Relaxed structures from a DFT study of gaseous B(OEt); name: ethoxoboron

They can include metastable forms and fragments. An ion may have rearranged or come apart. Learned potentials proposed many of the starting structures.

The neutral form of B(OEt) (1 B, 2 C, 5 H and 1 O atoms, singlet), relaxed in ωB97X-D3(BJ):
9
pbc="F F F"
B -0.87 2.295 0.075
C -0.396 -0.86 0.164
C 0.631 0.192 -0.199
O 0.146 1.514 0.079
H 0.018 -1.851 -0.037
H -1.305 -0.735 -0.426
H -0.653 -0.798 1.223
H 1.547 0.079 0.381
H 0.884 0.164 -1.26

The cation of B(OEt) (1 B, 2 C, 5 H and 1 O atoms, charge +1, doublet), relaxed in ωB97X-D3(BJ):
9
pbc="F F F"
B -0.511 2.588 0.202
C -0.429 -0.913 0.152
C 0.594 0.119 -0.217
O -0.005 1.504 0.012
H 0.035 -1.888 -0.024
H -1.318 -0.844 -0.476
H -0.701 -0.854 1.206
H 1.477 0.138 0.417
H 0.857 0.15 -1.272

The anion of B(OEt) (1 B, 2 C, 5 H and 1 O atoms, charge -1, doublet), relaxed in ωB97X-D3(BJ):
9
pbc="F F F"
B -0.429 3.395 -0.924
C 0.276 -0.908 -0.416
C -0.12 -0.69 1.001
O -0.346 2.315 -0.324
H 1.299 -1.307 -0.498
H 0.224 0.039 -0.955
H -0.376 -1.64 -0.915
H -0.384 0.31 1.322
H -0.145 -1.513 1.709
